Relaxed structures from a DFT study of a vacancy of Pb paired with a vacancy of O at the 180° domain wall on (100) in tetragonal PbTiO3

They can include metastable forms and reference structures, such as a clean host or a free molecule. Learned potentials proposed many of the starting structures, and made any amorphous part.

The defect with the wall at one place (O107Pb35Ti36), relaxed in r2SCAN+rVV10:
178
Lattice="8.2658 0 0 0 7.8106 0 0.0004 0.0001 35.1343" pbc="T T T"
O 1.987 1.874 0.001
O 6.12 1.881 -0.003
O 1.988 5.776 0.001
O 6.121 5.769 -0.003
O 0.05 1.917 1.938
O 4.184 1.917 1.936
Ti 1.861 2.003 1.926
Ti 5.996 2.003 1.924
O 0.049 5.822 1.937
O 4.184 5.821 1.934
Ti 1.861 5.907 1.926
Ti 5.996 5.908 1.924
O 2.117 3.878 1.982
O 6.249 3.878 1.988
O 2.116 7.783 1.982
O 6.249 7.783 1.974
Pb 3.753 0.033 3.866
Pb 7.886 0.032 3.865
O 2.17 1.925 3.92
O 6.301 1.919 3.919
Pb 3.753 3.937 3.866
Pb 7.886 3.938 3.866
O 2.169 5.829 3.919
O 6.302 5.836 3.919
Ti 1.861 1.957 5.846
Ti 5.996 1.958 5.845
Ti 1.862 5.863 5.846
Ti 5.996 5.862 5.846
O 0.089 1.935 5.876
O 4.224 1.935 5.878
O 2.186 3.891 5.885
O 6.32 3.891 5.877
O 0.09 5.838 5.877
O 4.224 5.838 5.877
O 2.186 7.796 5.881
O 6.318 7.796 5.892
Pb 3.772 0.03 7.779
Pb 7.902 0.029 7.782
O 2.193 1.925 7.83
O 6.327 1.94 7.833
Pb 3.771 3.935 7.779
Pb 7.904 3.936 7.781
O 2.194 5.835 7.83
O 6.326 5.821 7.833
O 0.094 1.923 9.827
O 4.231 1.922 9.825
Ti 1.901 2.005 9.77
Ti 6.039 2.005 9.772
O 2.175 3.882 9.781
O 6.305 3.882 9.812
O 0.096 5.831 9.824
O 4.231 5.831 9.826
Ti 1.903 5.909 9.768
Ti 6.039 5.911 9.774
O 2.179 7.787 9.789
O 6.311 7.787 9.768
Pb 4.05 0.181 11.672
Pb 8.194 0.179 11.684
O 6.21 1.833 11.746
O 2.088 1.876 11.734
Pb 4.056 4.084 11.682
Pb 8.218 4.091 11.699
O 2.083 5.769 11.735
O 6.218 5.816 11.747
O 4.021 1.913 13.685
O 8.144 1.921 13.675
Ti 2.206 1.997 13.67
Ti 6.333 2.001 13.666
O 1.952 3.873 13.71
O 6.076 3.874 13.685
O 4.021 5.82 13.686
O 8.147 5.809 13.678
Ti 2.206 5.907 13.672
Ti 6.334 5.895 13.67
O 1.95 7.779 13.704
O 6.097 7.778 13.789
Pb 0.302 0.027 15.606
Pb 4.454 0.03 15.592
O 1.895 1.921 15.642
Pb 0.305 3.931 15.602
Pb 4.443 3.929 15.601
O 1.894 5.824 15.642
O 6.03 1.989 15.682
O 6.041 5.758 15.681
O 5.986 7.791 17.529
Ti 2.185 1.948 17.581
Ti 6.346 1.933 17.61
O 8.112 1.907 17.596
O 3.98 1.976 17.648
O 1.893 3.886 17.592
O 3.979 5.79 17.644
Ti 2.182 5.861 17.58
Ti 6.349 5.869 17.606
O 8.116 5.864 17.599
O 1.929 7.792 17.59
O 6.034 3.886 17.782
Pb 4.267 0.002 19.417
Pb 4.26 3.923 19.418
O 1.902 1.942 19.522
O 1.908 5.825 19.523
Pb 0.293 0 19.605
O 6.047 1.687 19.635
Pb 0.364 3.897 19.566
O 6.036 6.074 19.632
O 1.944 3.886 21.429
O 6.071 3.892 21.449
O 1.958 7.796 21.409
O 4.04 1.811 21.468
Ti 2.24 1.88 21.517
O 8.098 1.936 21.455
Ti 6.346 2.083 21.488
Ti 6.347 5.7 21.487
O 8.1 5.843 21.453
Ti 2.235 5.915 21.516
O 4.037 5.964 21.47
O 6.019 6.017 23.35
O 6.019 1.767 23.351
O 2.014 2.042 23.415
Pb 0.376 3.892 23.393
O 2.011 5.737 23.415
Pb 4.257 3.908 23.578
Pb 4.274 7.807 23.572
O 6.055 3.896 25.233
Ti 2.153 1.905 25.32
Ti 6.406 1.911 25.293
O 3.966 1.987 25.335
O 3.964 5.798 25.333
Ti 2.149 5.893 25.32
Ti 6.408 5.883 25.293
O 8.156 1.941 25.364
O 1.872 3.892 25.396
O 8.158 5.848 25.362
O 2.013 7.799 25.437
O 5.994 7.8 25.417
Pb 4.453 3.904 27.244
O 1.876 1.95 27.334
O 6.044 1.977 27.282
Pb 0.31 3.9 27.274
O 1.875 5.837 27.333
O 6.046 5.811 27.282
Pb 0.308 7.808 27.273
Pb 4.436 7.809 27.29
Ti 2.205 1.956 29.24
Ti 6.334 1.958 29.23
Ti 2.204 5.856 29.239
Ti 6.334 5.854 29.229
O 6.009 7.801 29.238
O 3.98 1.943 29.259
O 8.102 1.933 29.282
O 1.88 3.896 29.296
O 6.014 3.896 29.284
O 3.979 5.843 29.257
O 8.102 5.855 29.282
O 1.881 7.801 29.281
Pb 0.293 0.03 31.174
Pb 4.429 0.031 31.176
O 1.875 1.929 31.23
O 6.003 1.919 31.216
Pb 0.294 3.936 31.18
Pb 4.427 3.937 31.172
O 1.875 5.841 31.229
O 6.001 5.852 31.216
O 3.972 1.927 33.216
O 8.101 1.928 33.216
Ti 2.163 2.01 33.161
Ti 6.292 2.011 33.16
O 1.891 3.886 33.181
O 6.026 3.886 33.162
O 3.972 5.834 33.217
O 8.101 5.834 33.216
Ti 2.163 5.917 33.161
Ti 6.291 5.916 33.16
O 1.893 7.791 33.187
O 6.022 7.791 33.184
Pb 4.123 0.192 35.083
Pb 8.26 0.192 35.076
Pb 4.119 4.098 35.085
Pb 8.258 4.097 35.078

The defect with the wall at one place (O107Pb35Ti36), relaxed in r2SCAN+rVV10:
178
Lattice="8.2658 0 0 0 7.8106 0 0.0004 0.0001 35.1343" pbc="T T T"
O 1.94 1.888 0.03
O 6.082 1.854 0.035
O 1.943 5.798 0.031
O 6.072 5.833 0.035
Ti 1.845 1.992 1.944
Ti 1.843 5.895 1.945
O 0.03 1.921 1.989
O 4.164 1.922 1.986
Ti 5.977 1.992 1.952
O 2.09 3.878 2.01
O 6.224 3.879 1.974
O 0.029 5.825 1.991
O 4.162 5.821 1.989
Ti 5.975 5.887 1.955
O 2.092 7.783 2.025
O 6.208 7.784 2.074
Pb 3.763 0.025 3.845
Pb 7.867 0.026 3.851
O 2.162 1.939 3.95
Pb 3.764 3.928 3.862
Pb 7.875 3.926 3.853
O 2.161 5.817 3.95
O 6.278 1.989 3.964
O 6.269 5.766 3.964
O 6.334 7.794 5.803
Ti 1.896 1.939 5.853
O 4.188 1.927 5.905
Ti 5.957 1.935 5.891
O 0.097 1.985 5.922
O 2.176 3.889 5.941
O 0.097 5.791 5.919
Ti 1.897 5.869 5.851
O 4.186 5.851 5.907
Ti 5.956 5.865 5.888
O 2.106 7.795 5.898
O 6.277 3.89 6.036
Pb 8.054 3.908 7.605
Pb 8.032 7.806 7.62
O 6.312 1.719 7.869
O 2.143 1.952 7.875
Pb 3.673 3.9 7.861
O 2.14 5.828 7.875
O 6.318 6.056 7.868
Pb 3.804 7.807 7.91
O 6.138 3.895 9.639
O 4.375 1.665 9.779
Ti 1.709 1.902 9.795
O 8.214 1.873 9.752
Ti 6.113 2.083 9.778
O 2.117 3.894 9.798
Ti 6.11 5.707 9.777
Ti 1.711 5.892 9.794
O 8.215 5.914 9.755
O 4.373 6.122 9.777
O 2.108 7.8 9.777
Pb 3.777 7.804 11.641
O 2.16 1.954 11.703
O 6.284 1.962 11.679
Pb 3.712 3.898 11.735
O 2.159 5.838 11.703
O 6.284 5.832 11.678
Pb 7.991 3.904 11.91
Ti 1.829 1.909 13.631
Ti 6.027 1.894 13.562
O 4.239 1.976 13.647
O 2.17 3.899 13.624
O 4.238 5.822 13.646
Ti 1.831 5.891 13.631
Ti 6.026 5.908 13.563
O 0.069 1.993 13.68
O 6.356 3.9 13.652
O 0.07 5.804 13.678
O 2.164 7.804 13.7
O 6.229 7.805 13.763
Pb 3.813 0.001 15.534
Pb 7.891 0 15.537
Pb 3.802 3.905 15.496
O 2.193 1.958 15.601
O 6.324 1.971 15.63
Pb 7.89 3.904 15.576
O 2.193 5.84 15.601
O 6.323 5.829 15.629
Ti 1.897 1.959 17.522
Ti 6.018 1.957 17.519
Ti 1.897 5.86 17.522
Ti 6.018 5.861 17.519
O 0.124 1.941 17.583
O 4.244 1.943 17.574
O 2.213 3.901 17.587
O 6.337 3.902 17.616
O 0.124 5.859 17.583
O 4.244 5.856 17.574
O 2.217 7.807 17.57
O 6.343 7.807 17.576
Pb 3.807 0.028 19.441
Pb 7.944 0.029 19.438
Pb 3.809 3.934 19.437
O 2.227 1.936 19.525
O 6.358 1.928 19.533
Pb 7.939 3.935 19.451
O 2.227 5.851 19.525
O 6.359 5.859 19.533
Ti 1.943 2.006 21.446
Ti 6.072 2.003 21.444
Ti 1.942 5.91 21.447
Ti 6.073 5.912 21.445
O 0.138 1.938 21.521
O 4.267 1.938 21.522
O 2.22 3.894 21.486
O 6.354 3.894 21.484
O 0.137 5.844 21.522
O 4.268 5.843 21.522
O 2.221 7.799 21.493
O 6.352 7.8 21.507
Pb 4.062 0.153 23.339
Pb 8.195 0.155 23.336
Pb 4.066 4.061 23.34
Pb 8.191 4.057 23.338
O 2.141 1.894 23.43
O 6.277 1.903 23.432
O 2.143 5.796 23.43
O 6.273 5.787 23.433
Ti 2.241 1.996 25.343
Ti 6.374 1.996 25.343
Ti 2.24 5.901 25.343
Ti 6.374 5.901 25.343
O 4.053 1.925 25.383
O 8.187 1.924 25.385
O 1.993 3.884 25.422
O 6.127 3.884 25.43
O 4.053 5.829 25.383
O 8.187 5.83 25.383
O 1.994 7.789 25.42
O 6.125 7.789 25.414
Pb 0.334 0.031 27.261
Pb 4.467 0.03 27.261
Pb 0.334 3.935 27.261
Pb 4.467 3.935 27.262
O 1.927 1.93 27.354
O 6.059 1.923 27.356
O 1.926 5.836 27.354
O 6.058 5.842 27.355
O 3.993 1.94 29.313
O 8.126 1.94 29.314
Ti 2.22 1.958 29.26
Ti 6.352 1.959 29.261
O 1.899 3.895 29.325
O 6.031 3.895 29.318
O 3.993 5.844 29.314
O 8.126 5.843 29.313
Ti 2.219 5.864 29.26
Ti 6.352 5.863 29.261
O 1.899 7.8 29.325
O 6.034 7.8 29.335
Pb 0.296 0.026 31.175
Pb 4.431 0.026 31.176
Pb 0.297 3.931 31.174
Pb 4.429 3.931 31.173
O 1.879 1.935 31.265
O 6.01 1.947 31.267
O 1.877 5.838 31.265
O 6.012 5.827 31.266
Ti 2.159 1.998 33.184
Ti 6.29 1.996 33.187
O 1.874 3.889 33.231
Ti 2.157 5.902 33.183
Ti 6.291 5.903 33.186
O 1.875 7.794 33.227
O 6.003 7.794 33.209
O 3.962 1.935 33.261
O 8.094 1.93 33.258
O 6.013 3.889 33.255
O 3.96 5.836 33.257
O 8.094 5.841 33.259
Pb 0.048 0.14 35.067
Pb 4.187 0.132 35.065
Pb 0.042 4.042 35.073
Pb 4.172 4.046 35.075

The defect with the wall at one place (O107Pb35Ti36), relaxed in r2SCAN+rVV10:
178
Lattice="8.2658 0 0 0 7.8106 0 0.0004 0.0001 35.1343" pbc="T T T"
O 1.985 1.872 0.009
O 6.117 1.863 0.009
O 1.985 5.776 0.009
O 6.117 5.786 0.009
O 0.045 1.918 1.945
O 4.179 1.918 1.944
Ti 1.856 2.001 1.938
Ti 5.99 2.002 1.937
O 0.044 5.821 1.947
O 4.178 5.821 1.944
Ti 1.856 5.907 1.939
Ti 5.99 5.906 1.936
O 2.111 3.878 1.99
O 6.247 3.878 1.982
O 2.112 7.783 1.989
O 6.242 7.783 2.003
Pb 3.744 0.029 3.881
Pb 7.878 0.031 3.881
O 2.162 1.924 3.928
O 6.297 1.938 3.932
Pb 3.745 3.936 3.882
Pb 7.878 3.934 3.879
O 2.163 5.83 3.928
O 6.293 5.816 3.932
O 0.082 1.932 5.891
O 4.215 1.931 5.882
Ti 1.854 1.955 5.86
Ti 5.986 1.952 5.861
O 2.178 3.89 5.888
O 6.307 3.89 5.92
O 0.08 5.841 5.885
O 4.217 5.842 5.886
Ti 1.851 5.859 5.859
Ti 5.988 5.862 5.859
O 2.176 7.795 5.891
O 6.316 7.796 5.876
Pb 3.756 0.018 7.793
Pb 7.896 0.024 7.79
O 2.187 1.93 7.836
O 6.313 1.892 7.85
Pb 3.756 3.927 7.798
Pb 7.891 3.924 7.794
O 2.18 5.833 7.837
O 6.319 5.874 7.852
O 6.317 3.884 9.743
O 0.084 1.928 9.829
O 4.229 1.928 9.838
Ti 1.882 1.994 9.784
Ti 6.027 1.994 9.795
O 2.174 3.886 9.785
O 0.077 5.834 9.845
O 4.231 5.829 9.832
Ti 1.873 5.892 9.784
Ti 6.032 5.895 9.79
O 2.182 7.789 9.783
O 6.298 7.789 9.889
Pb 3.969 0.133 11.654
Pb 8.114 0.161 11.735
O 2.1 1.876 11.731
Pb 8.078 4.022 11.693
Pb 3.998 4.071 11.683
O 2.124 5.801 11.726
O 6.249 2.01 11.773
O 6.206 5.661 11.771
O 6.074 7.773 13.573
O 4.024 1.947 13.732
O 8.145 1.895 13.701
Ti 2.182 2.003 13.674
Ti 6.325 1.994 13.725
O 1.974 3.874 13.697
O 4.008 5.767 13.729
Ti 2.142 5.919 13.669
Ti 6.339 5.93 13.706
O 8.158 5.851 13.669
O 2.006 7.782 13.686
O 6.112 3.864 13.928
Pb 4.24 0.064 15.511
Pb 4.227 4.046 15.494
O 1.928 1.917 15.619
O 1.941 5.803 15.619
Pb 0.279 0.07 15.716
O 6.086 1.62 15.732
Pb 0.372 3.926 15.659
O 6.046 6.07 15.72
O 8.107 1.921 17.535
O 1.961 3.869 17.523
O 6.094 3.89 17.526
O 8.119 5.837 17.536
O 1.974 7.794 17.506
O 4.067 1.791 17.553
Ti 2.265 1.9 17.614
Ti 6.348 2.082 17.576
Ti 6.363 5.698 17.574
Ti 2.239 5.934 17.61
O 4.047 5.952 17.558
O 6.038 1.765 19.439
O 6.034 6.006 19.438
O 2.035 2.031 19.508
Pb 0.39 3.886 19.491
O 2.021 5.726 19.506
Pb 4.291 0.01 19.666
Pb 4.273 3.939 19.672
O 6.073 3.894 21.324
Ti 2.172 1.907 21.415
Ti 6.421 1.911 21.383
O 3.984 1.983 21.428
O 3.978 5.79 21.419
Ti 2.161 5.896 21.413
Ti 6.425 5.883 21.386
O 8.171 1.938 21.455
O 1.886 3.885 21.485
O 8.175 5.845 21.451
O 2.031 7.795 21.528
O 6.01 7.797 21.505
Pb 4.47 3.899 23.339
O 1.893 1.946 23.425
O 6.061 1.974 23.374
Pb 0.325 3.894 23.37
O 1.892 5.833 23.422
O 6.062 5.81 23.372
Pb 0.324 7.806 23.37
Pb 4.453 7.805 23.385
Ti 2.222 1.946 25.333
O 3.996 1.943 25.347
Ti 6.35 1.949 25.32
Ti 2.221 5.846 25.331
O 3.995 5.843 25.346
Ti 6.351 5.844 25.321
O 6.026 7.799 25.331
O 8.118 1.932 25.368
O 1.898 3.893 25.388
O 6.031 3.894 25.375
O 8.118 5.854 25.369
O 1.898 7.798 25.372
O 1.891 1.937 27.323
O 6.018 1.929 27.31
Pb 0.31 3.901 27.278
Pb 4.442 3.901 27.269
O 1.891 5.849 27.323
O 6.018 5.858 27.31
Pb 0.309 7.806 27.272
Pb 4.444 7.806 27.273
Ti 6.329 1.952 29.247
Ti 2.2 5.858 29.25
Ti 6.329 5.858 29.247
O 3.971 1.939 29.281
O 8.099 1.941 29.28
Ti 2.2 1.951 29.25
O 1.875 3.895 29.284
O 6.006 3.895 29.27
O 3.971 5.847 29.281
O 8.099 5.845 29.28
O 1.875 7.8 29.288
O 6.005 7.801 29.285
Pb 0.289 0.029 31.186
Pb 4.423 0.03 31.187
O 1.867 1.933 31.233
O 6.001 1.938 31.23
Pb 0.29 3.935 31.186
Pb 4.423 3.935 31.186
O 1.867 5.836 31.233
O 6.002 5.832 31.23
O 3.966 1.927 33.225
O 8.098 1.927 33.227
Ti 2.157 2.01 33.173
Ti 6.289 2.01 33.173
O 1.888 3.885 33.188
O 6.021 3.885 33.192
O 3.965 5.832 33.225
O 8.097 5.832 33.227
Ti 2.157 5.914 33.173
Ti 6.289 5.915 33.173
O 1.887 7.79 33.188
O 6.021 7.79 33.179
Pb 4.114 0.193 35.095
Pb 8.253 0.192 35.09
Pb 4.111 4.099 35.098
Pb 8.249 4.097 35.093

The defect with the wall at one place (O107Pb35Ti36), relaxed in r2SCAN+rVV10:
178
Lattice="8.2658 0 0 0 7.8106 0 0.0004 0.0001 35.1343" pbc="T T T"
O 2.022 1.871 0.003
O 6.154 1.866 0.002
O 2.022 5.776 0.003
O 6.154 5.782 0.002
O 0.066 1.923 1.929
O 4.199 1.923 1.929
Ti 1.876 2.009 1.946
Ti 6.01 2.009 1.945
O 0.066 5.828 1.93
O 4.199 5.828 1.93
Ti 1.876 5.914 1.945
Ti 6.01 5.914 1.946
O 2.135 3.882 1.977
O 6.27 3.882 1.97
O 2.137 7.788 1.974
O 6.268 7.788 1.982
Pb 3.755 0.031 3.906
Pb 7.887 0.032 3.907
O 2.174 1.928 3.918
O 6.308 1.938 3.92
Pb 3.754 3.937 3.906
Pb 7.886 3.937 3.906
O 2.175 5.837 3.918
O 6.307 5.828 3.92
O 0.084 1.938 5.873
O 4.219 1.94 5.87
Ti 1.854 1.953 5.865
Ti 5.989 1.952 5.868
O 2.18 3.895 5.873
O 6.312 3.895 5.893
O 0.084 5.848 5.872
O 4.219 5.846 5.871
Ti 1.854 5.858 5.865
Ti 5.989 5.859 5.868
O 2.18 7.8 5.879
O 6.315 7.8 5.868
O 2.178 1.946 7.829
O 6.309 1.92 7.838
Pb 3.754 3.903 7.82
Pb 7.888 3.903 7.825
O 2.178 5.843 7.829
O 6.31 5.869 7.838
Pb 3.755 7.808 7.819
Pb 7.884 7.807 7.822
O 0.08 1.948 9.794
Ti 1.849 1.946 9.78
O 4.224 1.946 9.797
Ti 5.995 1.953 9.793
O 2.181 3.897 9.789
O 6.317 3.896 9.759
O 0.08 5.844 9.794
O 4.224 5.846 9.797
Ti 5.995 5.845 9.794
Ti 1.849 5.853 9.779
O 2.186 7.802 9.775
O 6.299 7.802 9.844
O 2.186 1.933 11.73
Pb 3.772 3.902 11.717
O 2.186 5.858 11.73
Pb 3.787 7.809 11.705
O 6.298 2.02 11.768
Pb 7.873 3.902 11.755
O 6.297 5.768 11.766
Pb 7.864 7.809 11.757
O 6.252 7.798 13.563
O 0.057 1.916 13.716
Ti 1.853 1.928 13.67
O 4.222 1.958 13.737
Ti 6.024 1.957 13.748
O 2.149 3.897 13.658
O 4.222 5.832 13.737
O 0.057 5.872 13.713
Ti 1.851 5.877 13.667
Ti 6.025 5.865 13.748
O 2.149 7.802 13.691
O 6.268 3.893 13.87
Pb 3.845 3.917 15.534
Pb 4.012 0.008 15.568
O 2.057 2.017 15.6
O 2.057 5.765 15.601
Pb 8.248 0.012 15.697
O 6.122 1.586 15.741
Pb 0.24 3.91 15.722
O 6.123 6.199 15.742
O 8.105 1.944 17.495
O 1.957 3.893 17.52
O 6.093 3.898 17.491
O 8.109 5.843 17.499
O 1.964 7.803 17.451
O 4.04 1.817 17.568
Ti 2.216 1.874 17.637
Ti 6.317 2.096 17.573
Ti 6.321 5.701 17.572
Ti 2.213 5.934 17.636
O 4.037 5.972 17.568
O 6.043 1.772 19.428
O 6.041 6.022 19.428
O 1.994 2.03 19.504
Pb 0.366 3.899 19.533
O 1.994 5.761 19.504
Pb 4.245 3.911 19.698
Pb 4.295 7.809 19.677
O 6.066 3.899 21.31
Ti 2.157 1.901 21.434
Ti 6.415 1.915 21.395
O 3.97 1.998 21.407
O 3.969 5.796 21.406
Ti 2.154 5.901 21.434
Ti 6.416 5.885 21.395
O 8.164 1.951 21.453
O 1.877 3.897 21.462
O 8.166 5.846 21.451
O 2.025 7.804 21.529
O 6 7.804 21.499
O 1.89 1.96 23.417
O 6.053 1.981 23.365
Pb 0.32 3.899 23.394
Pb 4.469 3.901 23.364
O 1.89 5.835 23.417
O 6.054 5.815 23.365
Pb 0.315 7.807 23.401
Pb 4.455 7.806 23.404
O 3.997 1.948 25.339
Ti 2.224 1.95 25.345
Ti 6.351 1.952 25.334
Ti 2.224 5.85 25.345
O 3.996 5.848 25.339
Ti 6.351 5.848 25.334
O 6.029 7.804 25.318
O 8.118 1.938 25.357
O 1.899 3.898 25.379
O 6.03 3.899 25.362
O 8.118 5.859 25.358
O 1.898 7.804 25.356
O 1.896 1.939 27.315
O 6.025 1.933 27.302
Pb 0.319 3.904 27.301
Pb 4.45 3.905 27.293
O 1.896 5.855 27.315
O 6.025 5.861 27.302
Pb 0.317 7.809 27.296
Pb 4.452 7.809 27.299
O 3.982 1.941 29.271
O 8.112 1.943 29.271
Ti 2.212 1.954 29.261
Ti 6.342 1.955 29.259
O 1.887 3.897 29.268
O 6.018 3.897 29.256
O 3.982 5.849 29.271
O 8.112 5.848 29.271
Ti 2.212 5.861 29.261
Ti 6.343 5.861 29.259
O 1.887 7.803 29.275
O 6.017 7.803 29.27
Pb 0.308 0.033 31.211
Pb 4.441 0.033 31.211
O 1.885 1.934 31.224
O 6.019 1.937 31.221
Pb 0.308 3.938 31.21
Pb 4.441 3.938 31.21
O 1.885 5.836 31.224
O 6.019 5.833 31.221
O 3.989 1.926 33.214
O 8.121 1.926 33.216
Ti 2.18 2.012 33.182
Ti 6.312 2.012 33.183
O 1.915 3.885 33.172
O 6.048 3.885 33.174
O 3.99 5.831 33.214
O 8.122 5.831 33.215
Ti 2.18 5.917 33.182
Ti 6.312 5.917 33.183
O 1.916 7.79 33.171
O 6.05 7.79 33.164
Pb 4.102 0.203 35.126
Pb 8.24 0.203 35.123
Pb 4.107 4.108 35.123
Pb 8.241 4.108 35.122

The defect with the wall at one place (O107Pb35Ti36), relaxed in r2SCAN+rVV10:
178
Lattice="8.2658 0 0 0 7.8106 0 0.0004 0.0001 35.1343" pbc="T T T"
O 1.988 1.874 0.007
O 6.123 1.871 0.008
O 1.989 5.784 0.007
O 6.122 5.786 0.007
O 0.048 1.921 1.941
O 4.18 1.922 1.941
Ti 1.86 2.005 1.935
Ti 5.992 2.005 1.935
O 0.047 5.827 1.941
O 4.18 5.826 1.942
Ti 1.859 5.91 1.934
Ti 5.992 5.91 1.935
O 2.113 3.881 1.984
O 6.247 3.881 1.982
O 2.113 7.787 1.988
O 6.245 7.787 1.991
Pb 3.748 0.029 3.877
Pb 7.88 0.03 3.878
O 2.164 1.931 3.922
O 6.297 1.934 3.923
Pb 3.748 3.935 3.877
Pb 7.88 3.934 3.877
O 2.163 5.831 3.922
O 6.296 5.829 3.923
Ti 1.852 1.951 5.849
Ti 1.852 5.857 5.849
O 0.081 1.938 5.875
O 4.214 1.938 5.874
Ti 5.985 1.951 5.851
O 2.174 3.894 5.888
O 6.307 3.894 5.894
O 0.081 5.846 5.875
O 4.214 5.846 5.874
Ti 5.985 5.857 5.851
O 2.175 7.799 5.88
O 6.31 7.799 5.878
O 2.182 1.934 7.831
O 6.315 1.927 7.834
Pb 3.762 3.901 7.789
Pb 7.894 3.901 7.789
O 2.182 5.853 7.831
O 6.315 5.86 7.834
Pb 3.761 7.806 7.788
Pb 7.894 7.806 7.787
O 0.097 1.947 9.793
Ti 1.869 1.948 9.762
O 4.23 1.941 9.79
Ti 6 1.948 9.769
O 2.194 3.896 9.778
O 6.323 3.896 9.77
O 0.097 5.844 9.794
Ti 1.869 5.846 9.762
O 4.23 5.85 9.79
Ti 6 5.846 9.769
O 2.191 7.801 9.803
O 6.319 7.801 9.823
O 2.206 1.966 11.737
Pb 3.792 3.897 11.703
Pb 7.904 3.897 11.685
O 2.206 5.826 11.737
O 6.322 5.805 11.75
Pb 3.784 7.803 11.686
Pb 7.901 7.802 11.682
O 6.322 1.987 11.75
O 6.363 7.802 13.611
Ti 1.927 1.932 13.675
O 4.222 1.944 13.693
Ti 5.988 1.936 13.703
O 0.129 1.991 13.72
O 2.206 3.897 13.736
O 0.129 5.802 13.72
O 4.222 5.849 13.693
Ti 1.927 5.862 13.675
Ti 5.988 5.858 13.702
O 2.135 7.802 13.655
O 6.323 3.896 13.792
Pb 8.084 3.898 15.422
Pb 8.059 7.803 15.435
O 6.345 1.766 15.659
O 2.168 1.942 15.654
Pb 3.665 3.897 15.715
O 2.168 5.852 15.654
O 6.346 6.027 15.659
Pb 3.836 7.803 15.722
O 2.037 3.898 17.529
O 6.112 3.898 17.516
O 4.416 1.613 17.56
O 8.214 1.844 17.559
Ti 1.727 1.892 17.626
Ti 6.164 2.086 17.601
Ti 6.164 5.709 17.6
Ti 1.727 5.904 17.626
O 8.214 5.95 17.559
O 4.416 6.183 17.56
O 2.138 7.803 17.561
Pb 3.994 7.805 19.392
O 6.202 1.857 19.481
O 2.072 1.994 19.493
O 2.071 5.802 19.493
O 6.202 5.939 19.481
Pb 0.202 3.901 19.734
Pb 4.126 3.9 19.747
Ti 6.414 1.889 21.371
O 3.994 2.008 21.428
O 1.922 3.899 21.429
O 6.062 3.899 21.372
O 3.995 5.789 21.428
Ti 6.414 5.91 21.371
Ti 2.183 1.895 21.451
O 8.193 2.014 21.47
O 8.193 5.784 21.469
Ti 2.183 5.903 21.451
O 2.025 7.804 21.53
O 6.103 7.804 21.564
O 1.914 1.964 23.421
O 6.059 1.98 23.41
Pb 0.315 3.9 23.424
Pb 4.506 3.9 23.352
O 1.914 5.834 23.421
O 6.059 5.819 23.41
Pb 0.314 7.806 23.399
Pb 4.486 7.806 23.369
Ti 6.357 1.95 25.329
Ti 6.357 5.851 25.328
Ti 2.236 1.949 25.35
O 4.004 1.944 25.374
O 8.131 1.938 25.362
O 1.906 3.9 25.396
O 6.048 3.9 25.401
Ti 2.236 5.853 25.35
O 4.004 5.855 25.374
O 8.131 5.861 25.362
O 1.902 7.805 25.365
O 6.04 7.805 25.353
Pb 0.313 0 27.285
Pb 4.454 0 27.285
O 1.895 1.938 27.326
O 6.03 1.933 27.327
Pb 0.316 3.906 27.293
Pb 4.455 3.906 27.284
O 1.895 5.86 27.326
O 6.03 5.865 27.327
O 3.977 1.944 29.289
O 8.111 1.945 29.287
Ti 2.207 1.956 29.26
Ti 6.339 1.956 29.254
O 1.882 3.9 29.281
O 6.016 3.9 29.282
Ti 2.207 5.864 29.26
O 3.977 5.851 29.289
Ti 6.34 5.863 29.254
O 8.111 5.85 29.286
O 1.882 7.805 29.292
O 6.016 7.805 29.298
Pb 0.294 0.035 31.193
Pb 4.429 0.034 31.193
O 1.874 1.939 31.235
O 6.007 1.942 31.237
Pb 0.295 3.939 31.193
Pb 4.43 3.939 31.192
O 1.875 5.838 31.235
O 6.008 5.836 31.236
O 3.972 1.932 33.228
O 8.105 1.931 33.227
Ti 2.163 2.013 33.178
Ti 6.296 2.013 33.175
O 1.894 3.889 33.19
O 6.027 3.889 33.194
O 3.972 5.837 33.228
O 8.106 5.836 33.226
Ti 2.163 5.918 33.177
Ti 6.297 5.918 33.175
O 1.895 7.794 33.184
O 6.028 7.794 33.184
Pb 4.122 0.191 35.095
Pb 8.251 0.193 35.096
Pb 4.122 4.097 35.094
Pb 8.252 4.097 35.096
